Relaxed structures from a DFT study of an O vacancy in amorphous In-Zn oxide (In:Zn = 5:1)

They can include metastable forms and reference structures, such as a clean host or a free molecule. Learned potentials proposed many of the starting structures, and made any amorphous part.

A periodic cell (In60O101Zn12, charge +2), relaxed in r2SCAN:
173
Lattice="13.2983 0 0 0 13.2983 0 0 0 13.2983" pbc="T T T"
Zn 6.264 13.053 0.27
In 12.344 5.399 0.372
In 4.059 7.395 0.39
In 7.95 10.367 0.371
In 0.73 11.823 0.395
In 6.775 5.356 0.469
O 10.812 6.932 0.45
O 0.765 0.698 0.574
O 0.388 3.791 0.591
O 8.143 8.256 0.641
O 2.873 12.098 0.729
In 11.311 8.932 0.848
In 10.169 12.937 0.874
O 3.26 2.607 0.969
O 0.256 7.071 1.013
O 10.122 10.742 1.002
O 2.84 8.912 1.085
O 13.132 10.046 1.122
O 3.176 5.513 1.364
Zn 9.977 3.882 1.605
O 11.537 1.193 1.672
O 5.691 6.95 1.697
O 6.142 0.864 1.822
O 8.577 5.378 1.835
In 1.805 3.856 2.113
O 5.874 4.287 2.197
O 11.494 4.927 2.343
In 4.863 2.332 2.41
Zn 10.234 6.517 2.475
O 8.891 2.631 2.574
In 7.285 8.036 2.557
O 7.633 10.159 2.607
In 0.089 0.645 2.686
In 1.309 7.319 2.73
O 0.927 11.997 2.668
Zn 2.921 12.14 2.739
O 10.426 8.489 2.807
O 9.378 12.896 2.811
Zn 4.568 5.683 2.867
Zn 13.255 10.379 3.13
In 7.634 0.902 3.177
In 9.653 10.661 3.202
O 0.855 2.421 3.342
In 7.601 4.273 3.4
O 3.501 0.564 3.511
O 1.017 5.347 3.535
In 10.509 1.508 3.584
O 3.477 3.425 3.586
O 2.986 7.411 3.888
O 0.169 8.613 3.852
O 4.065 11.138 3.937
O 7.634 6.727 4.145
O 12.036 0.204 4.165
O 11.54 10.551 4.164
O 6.308 2.555 4.298
In 12.353 4.709 4.308
O 5.779 8.769 4.314
O 6.732 12.764 4.424
In 6.598 10.671 4.506
O 10.924 6.251 4.626
In 3.706 9.211 4.596
In 11.563 8.342 4.744
In 2.308 1.897 4.766
O 11.299 3.012 4.811
O 8.827 1.359 4.922
O 4.651 5.613 4.863
O 8.657 10.93 5.129
In 4.758 12.962 5.068
In 2.364 5.582 5.178
Zn 6.022 7.01 5.23
In 4.741 3.562 5.365
O 8.026 4.458 5.395
In 11.969 12.051 5.582
In 9.063 6.224 5.69
O 4.087 1.391 6.011
O 9.792 8.267 5.966
In 8.522 12.921 5.989
O 2.68 3.701 6.115
O 0.824 1.334 6.168
O 0.133 4.86 6.191
In 7.599 2.619 6.258
O 5.538 11.477 6.429
O 0.431 11.473 6.515
O 10.658 0.125 6.627
O 3.541 9.292 6.639
In 11.121 2.172 6.665
O 12.492 8.124 6.813
Zn 9.252 10.034 6.792
O 2.119 6.701 6.865
O 11.119 10.759 7.15
O 7.167 0.81 7.221
O 5.688 3.499 7.246
O 5.866 7.136 7.173
In 0.967 3.191 7.333
O 9.328 2.883 7.414
In 0.208 6.427 7.63
In 1.105 13.175 7.63
In 3.773 7.495 7.71
O 8.974 6.171 7.846
In 12.948 9.95 7.808
O 8.644 11.767 7.795
In 10.507 7.64 7.9
In 4.407 1.764 8.023
In 4.146 10.786 8.004
O 12.34 2.731 8.195
In 6.728 12.317 8.33
In 5.994 5.3 8.37
Zn 6.913 8.437 8.405
O 8.754 8.979 8.413
O 2.231 1.749 8.496
In 10.604 12.335 8.487
O 2.416 11.844 8.561
O 4.78 13.039 8.607
O 11.77 6.058 8.819
O 6.059 10.232 8.938
O 12.733 12.901 8.949
O 4.157 5.964 9.223
O 0.956 4.257 9.287
O 11.442 8.938 9.344
In 9.017 2.567 9.352
O 3.783 8.789 9.382
O 7.312 4.114 9.555
O 0.823 7.232 9.575
O 10.036 0.709 9.715
O 0.569 10.193 9.673
In 12.138 4.102 9.815
O 6.787 6.957 9.755
O 4.822 2.192 10.015
In 8.647 5.839 9.977
O 10.091 4.139 10.275
In 1.983 8.796 10.332
In 9.511 9.519 10.264
In 1.733 2.424 10.411
O 10.541 11.395 10.478
O 6.904 12.642 10.493
In 12.003 7.308 10.636
In 1.82 11.857 10.554
In 4.705 0.132 10.677
In 4.929 7.275 10.713
In 12.058 0.364 10.751
In 1.573 5.641 10.815
O 9.796 7.409 10.91
Zn 12.304 10.491 10.941
O 12.957 2.263 11.135
In 6.357 2.984 11.102
In 6.088 10.556 11.065
O 4.065 11.441 11.06
O 2.421 0.555 11.206
O 8.261 2.117 11.325
In 8.812 13.244 11.314
O 2.565 3.965 11.534
O 12.784 5.531 11.514
O 8.03 10.016 11.576
O 13.268 12.114 11.723
O 2.345 7.319 11.905
Zn 9.376 3.693 12.09
O 4.944 8.837 12.116
O 12.384 8.852 12.094
O 1.906 10.209 12.062
O 8.244 5.341 12.196
O 10.788 0.542 12.405
O 5.001 6.013 12.419
O 4.916 0.757 12.616
Zn 9.122 7.047 12.786
O 5.891 3.566 12.954
In 3.915 4.238 13.037
In 3.861 10.484 13.057
O 10.895 3.67 13.211
In 1.016 8.616 13.184
In 2.908 0.812 13.275
In 12.455 2.186 13.279
O 5.926 11.113 13.282
O 8.252 12.63 13.251

A periodic cell (In60O101Zn12, charge +2), relaxed in HSE06:
173
Lattice="13.2983 0 0 0 13.2983 0 0 0 13.2983" pbc="T T T"
Zn 6.253 13.034 0.287
In 12.353 5.408 0.386
In 4.074 7.383 0.393
In 7.948 10.355 0.359
In 0.738 11.818 0.393
In 6.776 5.334 0.468
O 10.828 6.949 0.455
O 0.762 0.688 0.569
O 0.383 3.797 0.618
O 8.143 8.259 0.651
O 2.865 12.081 0.721
In 11.316 8.943 0.848
In 10.154 12.925 0.87
O 3.266 2.592 0.956
O 0.297 7.057 1.022
O 2.88 8.914 1.041
O 10.114 10.736 1.005
O 13.135 10.042 1.105
O 3.197 5.478 1.358
Zn 10 3.888 1.628
O 11.54 1.178 1.661
O 5.707 6.919 1.688
O 6.166 0.879 1.825
O 8.577 5.365 1.852
In 1.819 3.84 2.118
O 5.913 4.241 2.178
In 4.861 2.31 2.399
O 11.508 4.951 2.36
Zn 10.236 6.528 2.471
O 8.915 2.611 2.578
In 7.275 8.031 2.552
O 7.633 10.141 2.615
In 0.081 0.637 2.678
O 0.91 11.998 2.653
Zn 2.908 12.139 2.744
Zn 4.591 5.607 2.838
In 1.256 7.301 2.78
O 10.436 8.5 2.804
O 9.377 12.888 2.8
Zn 13.217 10.388 3.119
In 7.642 0.884 3.182
In 9.638 10.66 3.201
O 0.905 2.375 3.322
In 7.622 4.226 3.392
O 3.511 0.554 3.528
In 10.515 1.492 3.583
O 3.505 3.403 3.572
O 1.024 5.325 3.558
O 0.116 8.619 3.842
O 2.911 7.458 3.941
O 4.022 11.141 3.966
O 12.04 0.202 4.163
O 7.635 6.775 4.165
O 11.514 10.57 4.172
O 6.32 2.563 4.316
In 12.34 4.723 4.336
O 5.747 8.793 4.318
O 6.713 12.749 4.402
In 6.595 10.67 4.506
O 10.922 6.26 4.646
In 3.689 9.229 4.63
In 11.541 8.353 4.748
In 2.322 1.887 4.772
O 11.325 2.995 4.803
O 4.637 5.607 4.827
O 8.83 1.34 4.912
O 8.64 10.94 5.131
In 4.758 12.963 5.073
In 2.375 5.597 5.187
Zn 5.998 7.022 5.217
In 4.737 3.56 5.361
O 8.067 4.45 5.368
In 11.958 12.061 5.588
In 9.055 6.237 5.684
O 4.099 1.396 6.019
O 9.802 8.273 5.978
In 8.517 12.922 5.994
O 2.67 3.705 6.086
O 0.864 1.337 6.191
In 7.59 2.618 6.244
O 0.13 4.876 6.207
O 5.522 11.488 6.428
O 0.405 11.492 6.534
O 10.658 0.134 6.629
In 11.103 2.179 6.657
O 3.537 9.299 6.668
O 12.5 8.141 6.815
Zn 9.257 10.049 6.799
O 2.137 6.678 6.891
O 7.151 0.798 7.179
O 5.686 3.517 7.233
O 5.853 7.136 7.166
O 11.115 10.781 7.162
In 0.971 3.199 7.332
O 9.306 2.847 7.415
In 0.211 6.453 7.623
In 1.089 13.179 7.648
In 3.773 7.502 7.728
O 8.994 6.183 7.835
In 12.932 9.961 7.808
O 8.638 11.79 7.799
In 10.511 7.647 7.898
In 4.394 1.763 8.03
In 4.144 10.807 8.001
O 12.325 2.768 8.16
In 6.725 12.334 8.332
In 5.993 5.312 8.355
Zn 6.908 8.453 8.411
O 8.754 8.99 8.417
O 2.235 1.779 8.512
In 10.598 12.353 8.493
O 2.423 11.873 8.571
O 4.788 13.051 8.62
O 11.78 6.071 8.812
O 6.04 10.253 8.942
O 12.716 12.94 8.956
O 4.187 5.968 9.219
O 0.937 4.238 9.31
O 11.439 8.918 9.339
In 9.043 2.58 9.356
O 3.771 8.77 9.399
O 7.327 4.149 9.535
O 0.82 7.213 9.577
O 0.586 10.185 9.648
O 10.014 0.705 9.731
O 6.788 6.967 9.748
In 12.132 4.124 9.779
O 4.877 2.18 10.002
In 8.644 5.863 9.962
O 10.099 4.156 10.262
In 1.971 8.775 10.33
In 9.519 9.529 10.255
In 1.701 2.416 10.422
O 10.587 11.368 10.447
O 6.908 12.65 10.493
In 11.999 7.308 10.634
In 1.849 11.847 10.562
In 4.722 0.141 10.686
In 4.937 7.27 10.713
In 12.051 0.33 10.78
In 1.538 5.63 10.835
O 9.795 7.412 10.904
Zn 12.336 10.475 10.932
In 6.376 3.034 11.065
In 6.094 10.56 11.064
O 4.078 11.452 11.069
O 2.423 0.558 11.205
O 12.945 2.228 11.157
O 8.26 2.153 11.307
In 8.781 13.296 11.332
O 2.546 3.959 11.533
O 12.762 5.535 11.521
O 8.035 10.016 11.566
O -0.001 12.102 11.723
O 2.313 7.305 11.9
O 1.916 10.188 12.039
Zn 9.401 3.728 12.084
O 4.956 8.832 12.099
O 12.404 8.836 12.092
O 8.241 5.35 12.206
O 10.756 0.501 12.4
O 4.984 6.015 12.417
O 4.894 0.719 12.632
Zn 9.129 7.054 12.787
O 5.876 3.584 12.907
In 3.905 4.229 13.019
In 3.865 10.471 13.041
O 10.904 3.668 13.228
In 1.035 8.605 13.189
O 8.246 12.624 13.246
In 2.899 0.797 13.269
In 12.47 2.196 13.29
O 5.931 11.091 13.282

A periodic cell (In60O101Zn12, charge +2), relaxed in r2SCAN:
173
Lattice="13.2983 0 0 0 13.2983 0 0 0 13.2983" pbc="T T T"
Zn 6.263 13.077 0.241
In 12.347 5.413 0.372
In 4.049 7.411 0.381
In 7.947 10.385 0.382
In 0.729 11.846 0.393
In 6.77 5.384 0.452
O 10.818 6.947 0.457
O 0.776 0.72 0.571
O 0.405 3.815 0.579
O 8.151 8.272 0.65
O 2.88 12.121 0.726
In 11.308 8.951 0.848
In 10.167 12.956 0.878
O 3.268 2.625 0.956
O 0.254 7.089 1.014
O 10.121 10.761 1.011
O 2.835 8.929 1.086
O 13.129 10.067 1.121
O 3.175 5.528 1.356
Zn 9.984 3.89 1.605
O 11.542 1.209 1.664
O 5.686 6.977 1.686
O 6.108 0.861 1.824
O 8.591 5.401 1.813
In 1.811 3.87 2.112
O 5.879 4.33 2.185
O 11.5 4.928 2.344
In 4.886 2.387 2.38
Zn 10.255 6.532 2.477
O 8.891 2.628 2.558
In 7.282 8.047 2.559
O 7.635 10.173 2.613
In 0.095 0.665 2.687
In 1.312 7.334 2.726
O 0.926 12.013 2.659
Zn 2.915 12.142 2.736
O 10.437 8.508 2.812
O 9.367 12.916 2.813
Zn 4.562 5.725 2.867
Zn 13.254 10.399 3.126
In 7.622 0.921 3.16
In 9.661 10.671 3.206
O 0.855 2.443 3.338
In 7.615 4.313 3.376
O 3.467 0.552 3.541
O 1.017 5.362 3.53
In 10.505 1.514 3.578
O 3.486 3.421 3.569
O 2.998 7.409 3.872
O 0.198 8.642 3.859
O 4.084 11.133 3.912
O 12.022 0.195 4.136
O 7.625 6.721 4.143
O 11.548 10.563 4.176
O 6.337 2.612 4.284
In 12.36 4.708 4.309
O 5.785 8.77 4.304
O 6.736 12.792 4.44
In 6.593 10.681 4.5
O 10.962 6.282 4.617
In 3.711 9.209 4.582
In 11.593 8.362 4.749
In 2.304 1.904 4.773
O 11.307 3.006 4.807
O 8.81 1.361 4.925
O 4.649 5.626 4.861
O 8.652 10.941 5.125
In 4.739 12.953 5.053
In 2.347 5.59 5.183
Zn 6.018 7.021 5.233
O 8.239 4.437 5.312
In 4.729 3.573 5.353
In 11.986 12.075 5.585
In 9.091 6.261 5.674
O 4.139 1.409 6.02
O 9.808 8.285 5.962
In 8.484 12.936 5.97
O 0.803 1.329 6.131
O 2.677 3.706 6.089
In 7.661 2.679 6.213
O 0.142 4.857 6.193
O 5.551 11.463 6.411
O 0.436 11.499 6.531
O 10.65 0.137 6.609
O 3.547 9.287 6.625
In 11.142 2.176 6.665
O 12.5 8.134 6.827
Zn 9.272 10.053 6.775
O 2.114 6.711 6.868
O 5.818 3.585 7.164
O 5.878 7.149 7.173
O 11.121 10.775 7.152
O 7.009 0.901 7.269
In 0.984 3.171 7.342
O 9.334 2.838 7.432
In 0.208 6.417 7.643
In 3.779 7.492 7.702
In 1.12 13.21 7.654
O 8.953 6.199 7.843
In 12.955 9.969 7.811
O 8.647 11.831 7.755
In 4.971 1.64 7.899
In 10.507 7.66 7.905
In 4.137 10.771 8.004
O 12.333 2.748 8.201
In 6.029 5.324 8.387
Zn 6.935 8.428 8.393
O 8.758 9.025 8.401
In 6.745 12.226 8.359
O 2.087 1.693 8.511
In 10.617 12.359 8.479
O 2.403 11.813 8.569
O 4.797 12.932 8.601
O 11.754 6.077 8.821
O 6.06 10.199 8.949
O 12.718 12.891 8.958
O 4.18 5.974 9.214
O 0.942 4.305 9.269
In 9.013 2.576 9.375
O 3.773 8.792 9.374
O 11.431 8.958 9.354
O 7.31 4.106 9.586
O 0.812 7.246 9.583
O 10.039 0.722 9.709
O 0.549 10.194 9.69
In 12.136 4.119 9.812
O 6.802 6.969 9.764
O 4.929 2.134 9.906
In 8.656 5.839 9.989
O 10.091 4.149 10.283
In 1.978 8.806 10.333
In 9.502 9.521 10.274
In 1.721 2.421 10.386
O 10.501 11.413 10.478
O 6.922 12.624 10.492
In 4.651 0.128 10.645
In 12.004 7.327 10.638
In 1.799 11.86 10.552
In 12.058 0.392 10.747
In 4.934 7.292 10.705
In 1.566 5.646 10.818
O 9.795 7.418 10.916
Zn 12.28 10.514 10.943
O 12.952 2.284 11.143
In 6.356 2.928 11.133
In 6.083 10.559 11.082
O 4.066 11.438 11.07
O 2.434 0.553 11.211
In 8.834 13.216 11.309
O 8.275 2.108 11.351
O 2.583 3.96 11.497
O 12.78 5.547 11.517
O 8.023 10.012 11.59
O 13.258 12.13 11.725
O 2.339 7.327 11.908
Zn 9.375 3.696 12.102
O 4.938 8.847 12.115
O 12.369 8.874 12.099
O 1.902 10.222 12.066
O 8.252 5.353 12.2
O 10.782 0.537 12.399
O 4.999 6.03 12.411
O 4.941 0.805 12.565
Zn 9.127 7.057 12.797
O 5.881 3.583 12.957
In 3.904 4.262 13.021
In 3.855 10.495 13.065
O 10.903 3.682 13.211
In 1.006 8.636 13.184
In 2.926 0.829 13.27
In 12.469 2.206 13.282
O 5.919 11.13 13.29
O 8.247 12.639 13.257

A periodic cell (In60O101Zn12, charge +2), relaxed in HSE06:
173
Lattice="13.2983 0 0 0 13.2983 0 0 0 13.2983" pbc="T T T"
In 12.504 2.218 0.017
O 5.913 11.104 -0.001
Zn 6.247 13.055 0.274
In 6.769 5.408 0.443
In 12.367 5.421 0.381
In 4.055 7.418 0.361
In 7.937 10.369 0.375
In 0.733 11.839 0.396
O 10.847 6.969 0.452
O 0.791 0.709 0.583
O 0.419 3.825 0.609
O 8.154 8.269 0.668
O 2.872 12.099 0.735
In 11.298 8.97 0.843
O 3.283 2.628 0.91
In 10.137 12.947 0.886
O 0.314 7.061 1.008
O 2.861 8.939 1.036
O 10.105 10.759 1.025
O 13.121 10.052 1.096
O 3.204 5.5 1.35
Zn 10.016 3.896 1.625
O 11.558 1.18 1.65
O 5.69 6.999 1.663
O 8.617 5.404 1.806
O 6.102 0.884 1.85
In 1.843 3.833 2.125
In 4.981 2.511 2.23
O 5.946 4.389 2.183
O 11.524 4.956 2.357
Zn 10.271 6.548 2.462
O 8.92 2.623 2.566
In 7.276 8.047 2.57
O 7.629 10.163 2.609
O 0.894 11.979 2.632
In 0.106 0.639 2.694
In 1.27 7.297 2.765
O 10.445 8.517 2.81
Zn 2.892 12.044 2.764
O 9.347 12.924 2.811
Zn 4.57 5.752 2.85
Zn 13.203 10.384 3.108
In 7.611 0.947 3.193
In 9.639 10.675 3.213
O 0.896 2.399 3.322
In 7.674 4.337 3.382
O 3.551 3.304 3.529
In 10.514 1.494 3.572
O 1.041 5.325 3.551
O 3.297 0.37 3.731
O 0.159 8.626 3.844
O 2.973 7.414 3.872
O 4.166 11.051 3.869
O 12.022 0.175 4.126
O 7.635 6.708 4.14
O 11.518 10.57 4.189
O 6.409 2.667 4.277
In 12.355 4.712 4.331
O 5.814 8.752 4.318
O 6.704 12.808 4.448
In 6.55 10.701 4.452
O 10.983 6.291 4.64
In 3.746 9.174 4.591
In 2.297 1.873 4.801
O 11.344 2.98 4.795
O 4.634 5.594 4.832
In 11.579 8.368 4.753
O 8.828 1.346 4.932
O 8.607 10.949 5.115
In 4.711 12.942 5.09
In 2.359 5.578 5.199
Zn 6.021 6.991 5.232
In 4.737 3.532 5.321
O 8.345 4.434 5.294
In 11.971 12.082 5.595
In 9.112 6.274 5.677
O 4.208 1.446 6.041
O 2.666 3.685 6.049
O 9.813 8.289 5.966
In 8.459 12.935 5.97
O 0.802 1.335 6.162
In 7.692 2.703 6.191
O 0.145 4.872 6.206
O 5.514 11.476 6.417
O 10.648 0.141 6.614
O 3.562 9.284 6.624
O 0.403 11.521 6.563
In 11.122 2.176 6.655
O 12.502 8.158 6.827
Zn 9.261 10.067 6.764
O 2.127 6.7 6.872
O 5.853 3.615 7.129
O 5.868 7.141 7.166
O 11.103 10.792 7.16
O 7.051 0.913 7.266
In 0.968 3.172 7.347
O 9.33 2.834 7.444
In 0.205 6.448 7.626
In 3.778 7.498 7.706
O 8.63 11.844 7.748
In 1.081 13.221 7.689
O 8.971 6.22 7.841
In 12.927 9.985 7.817
In 5.083 1.649 7.895
In 10.505 7.68 7.905
In 4.124 10.783 7.999
O 12.297 2.79 8.174
In 6.026 5.33 8.376
Zn 6.929 8.437 8.393
O 8.752 9.04 8.401
In 6.745 12.218 8.378
In 10.598 12.373 8.485
O 1.985 1.7 8.554
O 2.416 11.849 8.581
O 4.824 12.961 8.614
O 11.757 6.102 8.808
O 6.036 10.211 8.955
O 12.678 12.912 8.98
O 4.201 5.984 9.202
O 0.904 4.298 9.286
O 11.422 8.947 9.35
In 9.025 2.582 9.381
O 3.748 8.784 9.368
O 7.314 4.138 9.583
O 0.804 7.242 9.57
O 10 0.715 9.726
O 0.56 10.197 9.666
In 12.11 4.156 9.763
O 6.798 6.975 9.754
O 5.009 2.133 9.901
In 8.649 5.861 9.977
O 10.086 4.168 10.273
In 1.96 8.796 10.325
In 9.498 9.531 10.267
In 1.653 2.411 10.418
O 10.527 11.385 10.453
O 6.932 12.615 10.498
In 4.654 0.151 10.649
In 11.993 7.334 10.635
In 1.822 11.858 10.562
In 4.934 7.298 10.689
In 12.03 0.358 10.785
In 1.519 5.649 10.814
O 9.788 7.423 10.909
Zn 12.301 10.508 10.932
In 6.378 2.989 11.135
In 6.083 10.57 11.087
O 4.076 11.46 11.079
O 2.442 0.56 11.22
O 12.924 2.239 11.188
O 8.273 2.145 11.349
In 8.798 13.258 11.336
O 2.548 3.969 11.475
O 12.753 5.558 11.516
O 8.017 10 11.587
O 13.281 12.124 11.733
O 2.312 7.317 11.89
O 1.907 10.206 12.039
Zn 9.408 3.729 12.1
O 4.935 8.847 12.085
O 12.384 8.863 12.09
O 8.243 5.361 12.207
O 10.719 0.472 12.393
O 4.988 6.042 12.396
O 4.927 0.769 12.585
Zn 9.141 7.061 12.802
O 5.844 3.606 12.957
In 3.866 4.29 12.976
In 3.853 10.492 13.047
O 10.925 3.679 13.229
In 1.015 8.628 13.183
In 2.927 0.804 13.277
O 8.223 12.626 13.266

A periodic cell (In60O101Zn12, charge +2), relaxed in r2SCAN:
173
Lattice="13.2983 0 0 0 13.2983 0 0 0 13.2983" pbc="T T T"
Zn 6.289 13.043 0.263
In 12.356 5.371 0.374
In 4.062 7.37 0.388
In 7.949 10.325 0.356
In 0.813 11.796 0.406
In 6.776 5.357 0.495
O 10.828 6.917 0.452
O 0.803 0.663 0.578
O 0.396 3.757 0.606
O 8.108 8.208 0.635
O 2.946 12.103 0.766
In 11.35 8.91 0.858
In 10.216 12.874 0.862
O 3.288 2.575 1
O 0.25 7.064 0.99
O 10.13 10.691 0.989
O 2.861 8.894 1.079
O 13.164 10.046 1.135
O 3.17 5.484 1.366
Zn 9.996 3.872 1.604
O 11.574 1.146 1.677
O 5.681 6.918 1.701
O 6.196 0.926 1.761
O 8.594 5.36 1.82
In 1.815 3.812 2.128
O 5.886 4.276 2.258
O 11.503 4.917 2.349
In 4.88 2.312 2.472
Zn 10.236 6.502 2.473
O 8.928 2.631 2.582
In 7.277 8 2.573
O 7.624 10.127 2.555
In 0.134 0.573 2.683
In 1.278 7.263 2.721
O 1.045 11.957 2.714
O 10.427 8.465 2.808
Zn 3.078 12.142 2.825
O 9.43 12.855 2.798
Zn 4.547 5.67 2.896
In 7.712 0.891 3.078
Zn 0.007 10.365 3.148
In 9.635 10.608 3.199
O 0.904 2.341 3.34
In 7.626 4.288 3.414
O 0.99 5.3 3.534
In 10.561 1.48 3.581
O 3.47 3.422 3.618
O 3.673 0.533 3.653
O 4.254 10.926 3.726
O 2.982 7.308 3.839
O 0.173 8.58 3.849
O 7.655 6.633 4.132
O 12.079 0.166 4.164
O 11.549 10.523 4.152
In 12.337 4.696 4.323
O 5.835 8.668 4.282
In 6.436 10.677 4.344
O 6.807 12.718 4.26
O 6.256 2.489 4.352
In 3.738 9.107 4.498
O 10.923 6.238 4.629
In 2.331 1.855 4.789
O 11.313 2.983 4.833
In 11.563 8.328 4.75
O 8.854 1.324 4.881
O 4.653 5.617 4.906
O 8.586 10.843 5.09
In 2.32 5.566 5.19
Zn 6.063 6.97 5.252
In 5.132 13.297 5.302
In 4.717 3.59 5.415
O 8.11 4.379 5.401
In 11.979 12.013 5.578
In 9.074 6.19 5.705
In 8.534 12.84 5.863
O 9.784 8.235 5.973
O 4.037 1.516 6.112
O 2.645 3.722 6.148
O 0.832 1.316 6.187
In 7.563 2.552 6.214
O 0.115 4.867 6.201
O 5.501 11.496 6.378
O 0.426 11.438 6.536
O 10.66 0.088 6.59
O 3.597 9.23 6.552
In 11.076 2.135 6.675
O 6.882 0.65 6.82
O 12.478 8.116 6.82
Zn 9.216 10.016 6.764
O 2.1 6.717 6.861
O 11.088 10.739 7.148
O 5.9 7.12 7.186
In 0.931 3.18 7.339
O 5.715 3.505 7.281
O 9.223 2.649 7.453
In 0.201 6.428 7.643
In 1.107 13.148 7.633
In 3.79 7.463 7.681
O 8.62 11.824 7.746
In 12.918 9.938 7.832
O 8.974 6.142 7.865
In 10.498 7.634 7.909
In 4.127 10.747 7.911
In 4.335 1.864 8.114
O 12.286 2.756 8.188
In 6.691 12.308 8.272
In 6.033 5.298 8.392
Zn 6.914 8.441 8.402
O 8.754 8.993 8.413
O 2.184 1.752 8.536
In 10.581 12.338 8.468
O 2.451 11.837 8.552
O 4.792 13.128 8.599
O 11.764 6.06 8.834
O 6.038 10.243 8.896
O 12.716 12.895 8.929
O 4.172 5.954 9.213
O 0.947 4.254 9.296
O 3.777 8.783 9.337
O 11.448 8.933 9.35
In 9.042 2.586 9.424
O 7.329 4.106 9.604
O 0.817 7.233 9.586
O 10.039 0.701 9.728
O 0.584 10.198 9.679
In 12.145 4.106 9.833
O 6.796 6.966 9.768
In 8.648 5.846 10.011
O 4.799 2.245 10.087
O 10.105 4.155 10.308
In 1.995 8.796 10.322
In 9.524 9.519 10.267
O 6.924 12.644 10.444
In 1.715 2.417 10.453
O 10.553 11.394 10.472
In 12.012 7.307 10.649
In 1.864 11.85 10.557
In 4.732 0.136 10.668
In 12.069 0.332 10.75
In 4.924 7.266 10.709
In 1.579 5.638 10.818
O 9.806 7.415 10.924
Zn 12.327 10.498 10.958
In 6.084 10.554 11.033
O 12.95 2.245 11.142
O 4.08 11.45 11.069
O 2.445 0.548 11.218
In 6.372 2.979 11.16
In 8.821 13.221 11.317
O 8.275 2.107 11.376
O 12.792 5.525 11.523
O 2.55 3.964 11.561
O 8.024 10.01 11.556
O 0.006 12.107 11.728
O 2.359 7.32 11.893
Zn 9.38 3.699 12.13
O 4.952 8.835 12.096
O 12.406 8.853 12.1
O 1.934 10.214 12.079
O 8.246 5.333 12.21
O 10.817 0.52 12.412
O 4.995 5.996 12.411
O 4.964 0.768 12.596
Zn 9.133 7.034 12.802
O 5.899 3.57 13.006
In 3.917 4.216 13.055
In 3.895 10.475 13.081
O 10.919 3.647 13.217
In 1.042 8.613 13.184
In 2.959 0.793 13.28
In 12.47 2.146 13.29
O 5.948 11.112 13.258
O 8.28 12.605 13.25
